Relaxed structures: P-3m1 ZrS2(0001) on R-3m B6As(0001)

3 cells of ZrS2(0001) on 1 of B6As(0001), with [01-10] along [11-20]; the film is strained by −3.8% and −3.8% in the plane and +4.0% along its normal. The learned potential PET-MAD placed the film on the substrate, for up to three pairs of terminations. DFT then relaxed up to 6 Å on each side of the interface, with the rest of the substrate held and the rest of the film rigid, and the same atoms of each slab alone.

The interface (10 As, 60 B, 24 S and 12 Zr atoms), relaxed in r2SCAN+rVV10:
106
Lattice="6.13 0 0 -3.065 5.3088 0 0 0 56" pbc="T T F"
B 0 0.933 7.547
B -2.26 4.849 7.542
B 2.264 4.848 7.546
As 3.064 1.768 7.579
B 1.479 0.855 8.437
B 4.652 0.855 8.438
B 3.068 3.601 8.433
B -0.001 1.635 9.095
B -1.648 4.491 9.088
B 1.65 4.491 9.09
As 0.001 3.541 9.58
B 3.067 4.204 10.148
B 0.955 0.548 10.151
B 5.174 0.55 10.152
B 2.111 1.218 11.303
B 4.018 1.218 11.303
B 3.065 2.868 11.301
As 0 3.538 11.965
B 3.065 0.173 12.376
B 1.682 2.568 12.376
B 4.448 2.568 12.376
B 1.682 0.971 13.04
B 4.448 0.971 13.04
B 3.065 3.366 13.04
As 0 0 13.493
B 3.065 0.673 14.116
B 2.116 2.318 14.116
B 4.015 2.318 14.116
B -0.949 2.991 15.259
B 0.949 2.991 15.259
B 0 4.636 15.259
As 0 0 15.882
B 0 1.942 16.335
B -1.383 4.338 16.335
B 1.383 4.338 16.335
B -1.383 2.741 16.999
B 1.383 2.741 16.999
B 0 5.136 16.999
As 3.065 1.77 17.453
B 0 2.443 18.076
B -0.949 4.087 18.076
B 0.95 4.087 18.076
B 0 1.096 19.218
B -2.115 4.761 19.218
B 2.115 4.761 19.218
As 3.065 1.77 19.841
B 1.383 0.798 20.295
B 4.747 0.798 20.295
B 3.065 3.712 20.295
B 0 1.597 20.959
B -1.682 4.51 20.959
B 1.682 4.51 20.959
As 0 3.539 21.404
B 5.175 0.538 22.035
B 0.944 0.558 22.035
B 3.077 4.212 22.034
B 2.09 1.244 23.188
B 4.007 1.188 23.188
B 3.098 2.876 23.187
As 0 3.539 23.793
B 2.997 0.159 24.258
B 4.493 2.516 24.258
B 1.705 2.634 24.258
B 4.45 0.865 24.899
B 1.589 1.022 24.899
B 3.156 3.421 24.898
As 3.065 5.308 25.617
B 2.964 0.767 25.914
B 3.986 2.185 25.913
B 2.246 2.359 25.912
S 2.425 0.003 27.567
S 4.916 2.101 27.567
S 1.855 3.205 27.566
Zr 3.061 5.307 28.525
Zr 0.008 3.545 29.293
Zr 3.07 1.777 29.391
S 0.916 1.628 30.54
S -2.11 3.709 30.544
S 1.198 5.294 30.548
S 2.046 0.007 33.541
S -1.02 1.776 33.541
S 2.046 3.546 33.541
Zr 0.004 0.007 35.048
Zr 3.069 1.776 35.048
Zr 0.004 3.546 35.048
S 4.088 0.008 36.554
S 1.024 1.777 36.554
S -2.042 3.547 36.554
S 2.046 0.007 39.634
S -1.02 1.776 39.634
S 2.046 3.546 39.634
Zr 0.004 0.007 41.141
Zr 3.069 1.776 41.141
Zr 0.004 3.546 41.141
S 4.088 0.008 42.647
S 1.024 1.777 42.647
S -2.042 3.547 42.647
S 2.048 0.007 45.558
S -1.018 1.776 45.558
S 2.048 3.546 45.558
Zr 0.005 0 47.056
Zr 3.07 1.769 47.056
Zr 0.005 3.539 47.056
S 4.091 0.006 48.562
S 1.026 1.775 48.562
S -2.039 3.545 48.562

The strained slab of P-3m1 ZrS2(0001) alone (24 S and 12 Zr atoms), relaxed in r2SCAN+rVV10:
36
Lattice="6.13 0 0 -3.065 5.3088 0 0 0 34.56" pbc="T T F"
S 2.042 0.009 6.794
S -1.023 1.779 6.794
S 2.042 3.549 6.794
Zr -0.001 0.009 8.297
Zr 3.064 1.778 8.297
Zr -0.001 3.548 8.297
S 4.086 0.01 9.8
S 1.021 1.779 9.8
S -2.044 3.549 9.8
S 2.04 0.001 12.735
S 5.105 1.771 12.735
S 2.04 3.54 12.735
Zr -0.001 0.002 14.241
Zr 3.064 1.771 14.241
Zr -0.001 3.541 14.241
S 4.083 0.002 15.748
S 1.018 1.772 15.748
S 4.083 3.542 15.748
S 2.04 0.001 18.828
S 5.105 1.771 18.828
S 2.04 3.54 18.828
Zr -0.001 0.002 20.334
Zr 3.064 1.771 20.334
Zr -0.001 3.541 20.334
S 4.083 0.002 21.84
S 1.018 1.772 21.84
S 4.083 3.542 21.84
S 2.042 0.001 24.751
S -1.023 1.771 24.751
S 2.042 3.541 24.751
Zr 3.065 1.764 26.249
Zr 0 3.534 26.249
Zr 3.065 5.303 26.249
S 4.086 0.001 27.756
S 1.021 1.77 27.756
S 4.086 3.54 27.756
